Relaxed crystal structures

NbNi3P3 (P63/mmc), relaxed in r2SCAN+rVV10:
{"group": "P6_3/mmc", "cell": {"a": 3.567, "c": 16.528}, "sites": [["Nb", "2a", 0, 0, 0], ["Ni", "2c", "1/3", "2/3", 0.25], ["Ni", "4e", 0, 0, 0.1619], ["P", "2d", "1/3", "2/3", 0.75], ["P", "4f", "1/3", "2/3", 0.0948]]}

NbNi3P3 (P21/m), relaxed in r2SCAN+rVV10:
{"group": "P2_1/m", "cell": {"a": 6.448, "b": 3.508, "c": 8.133, "beta": 99.31}, "sites": [["Nb", "2e", 0.9578, 0.25, 0.1928], ["Ni", "2e", 0.3052, 0.75, 0.1604], ["Ni", "2e", 0.8647, 0.75, 0.4586], ["Ni", "2e", 0.5529, 0.25, 0.3844], ["P", "2e", 0.7593, 0.75, 0.993], ["P", "2e", 0.1986, 0.75, 0.3949], ["P", "2e", 0.6425, 0.75, 0.229]]}

NbNi3P3 (Cm), no spin, relaxed in r2SCAN+rVV10:
{"group": "Cm", "cell": {"a": 5.963, "b": 10.157, "c": 9.086, "beta": 94.97}, "sites": [["Nb", "2a", 0.333, 0, 0], ["Nb", "4b", 0.3213, 0.3285, 0.0063], ["P", "2a", 0.0198, 0, 0.2309], ["P", "4b", 0.0149, 0.3343, 0.1751], ["P", "2a", 0.9626, 0, 0.8529], ["P", "4b", 0.974, 0.3296, 0.8267], ["Ni", "2a", 0.3942, 0, 0.3103], ["Ni", "4b", 0.3483, 0.3164, 0.3113], ["Ni", "2a", 0.7773, 0, 0.4746], ["Ni", "4b", 0.189, 0.1417, 0.4808], ["P", "4b", 0.0474, 0.3361, 0.4806], ["Ni", "2a", 0.4261, 0, 0.6644], ["Ni", "4b", 0.2803, 0.3399, 0.694], ["P", "2a", 0.062, 0, 0.6338]]}

NbNi3P3 (Cmcm), relaxed in r2SCAN+rVV10:
{"group": "Cmcm", "cell": {"a": 3.225, "b": 16.278, "c": 6.629}, "sites": [["Nb", "4c", 0.5, -0.0046, 0.25], ["Ni", "4c", 0, 0.156, 0.25], ["Ni", "8f", 0, 0.3138, 0.0537], ["P", "4c", 0.5, 0.2542, 0.25], ["P", "8f", 0, 0.079, 0.9861]]}

NbNi3P3 (Pmmn), relaxed in r2SCAN+rVV10:
{"group": "Pmmn", "origin": 2, "cell": {"a": 3.378, "b": 18.848, "c": 5.855}, "sites": [["Nb", "2a", 0.25, 0.25, 0.6062], ["Nb", "2b", 0.75, 0.25, 0.1101], ["P", "4e", 0.75, 0.161, 0.4287], ["P", "4e", 0.25, 0.1682, 0.9444], ["P", "4e", 0.75, 0.0328, 0.7472], ["Ni", "4e", 0.25, 0.1038, 0.6159], ["Ni", "4e", 0.25, 0.0513, -0.0028], ["Ni", "4e", 0.75, 0.0398, 0.3622]]}

NbNi3P3 (Amm2), relaxed in r2SCAN+rVV10:
{"group": "Amm2", "cell": {"a": 3.361, "b": 90.952, "c": 5.83}, "sites": [["Nb", "2a", 0, 0, 0.864], ["Nb", "2b", 0.5, 0, 0.3638], ["P", "4e", 0.5, 0.0179, 0.697], ["P", "4d", 0, 0.0179, 0.1969], ["Ni", "4d", 0, 0.0312, 0.8638], ["Ni", "4e", 0.5, 0.0313, 0.3639], ["P", "4e", 0.5, 0.0446, 0.0304], ["P", "4d", 0, 0.0447, 0.5306], ["Nb", "4d", 0, 0.0625, 0.8642], ["Nb", "4e", 0.5, 0.0625, 0.3637], ["P", "4e", 0.5, 0.0805, 0.0307], ["P", "4d", 0, 0.0804, 0.5308], ["Ni", "4d", 0, 0.0936, 0.8637], ["Ni", "4e", 0.5, 0.0937, 0.3643], ["P", "4e", 0.5, 0.1068, 0.6983], ["P", "4d", 0, 0.1069, 0.1947], ["Nb", "4d", 0, 0.1249, 0.8647], ["Nb", "4e", 0.5, 0.1247, 0.363], ["P", "4e", 0.5, 0.1431, 0.6849], ["P", "4d", 0, 0.1419, 0.2068], ["Ni", "4d", 0, 0.155, 0.8739], ["P", "4e", 0.5, 0.1688, 0.0089], ["Ni", "4d", 0, 0.1667, 0.2617], ["Ni", "4e", 0.5, 0.1692, 0.6124], ["Ni", "4d", 0, 0.1831, 0.8805], ["P", "4d", 0, 0.185, 0.5075], ["Ni", "4e", 0.5, 0.189, 0.2234], ["Ni", "4e", 0.5, 0.201, 0.7055], ["P", "4d", 0, 0.2049, 0.0097], ["Ni", "4d", 0, 0.2079, 0.3804], ["P", "4e", 0.5, 0.2225, 0.5039], ["Ni", "4d", 0, 0.2229, 0.7626], ["Ni", "4e", 0.5, 0.2219, 0.1061], ["Ni", "4d", 0, 0.2365, 0.3715], ["P", "4d", 0, 0.2411, 0.0034], ["Ni", "4e", 0.5, 0.245, 0.6964]]}

NbNi3P3 (Pnma), relaxed in r2SCAN+rVV10:
{"group": "Pnma", "cell": {"a": 10.465, "b": 3.402, "c": 10.183}, "sites": [["Nb", "4c", 0.179, 0.25, 0.4479], ["P", "4c", 0.1194, 0.75, 0.2713], ["P", "4c", 0.3592, 0.75, 0.4548], ["P", "4c", 0.0669, 0.75, 0.6055], ["Ni", "4c", 0.2802, 0.75, 0.6697], ["Ni", "4c", 0.3905, 0.75, 0.2378], ["Ni", "4c", 0.0642, 0.75, 0.069]]}

NbNi3P3 (P21/m), no spin, relaxed in r2SCAN+rVV10:
{"group": "P2_1/m", "cell": {"a": 7.833, "b": 3.406, "c": 6.56, "beta": 102.17}, "sites": [["Nb", "2e", 0.2404, 0.25, 0.1857], ["P", "2e", 0.1108, 0.75, 0.4065], ["P", "2e", 0.5081, 0.75, 0.2501], ["P", "2e", 0.0984, 0.75, 0.9032], ["Ni", "2e", 0.3858, 0.75, 0.9112], ["Ni", "2e", 0.3935, 0.75, 0.5366], ["Ni", "2e", 0.1814, 0.25, 0.6659]]}

NbNi3P3 (Pbam), relaxed in r2SCAN+rVV10:
{"group": "Pbam", "cell": {"a": 9.719, "b": 11.121, "c": 3.354}, "sites": [["Nb", "4g", 0.0642, 0.2466, 0], ["Ni", "4g", 0.1903, 0.8738, 0], ["Ni", "4h", 0.072, 0.5931, 0.5], ["Ni", "4h", 0.1835, 0.0586, 0.5], ["P", "4g", 0.1924, 0.668, 0], ["P", "4h", 0.0383, 0.8983, 0.5], ["P", "4h", 0.1517, 0.4053, 0.5]]}
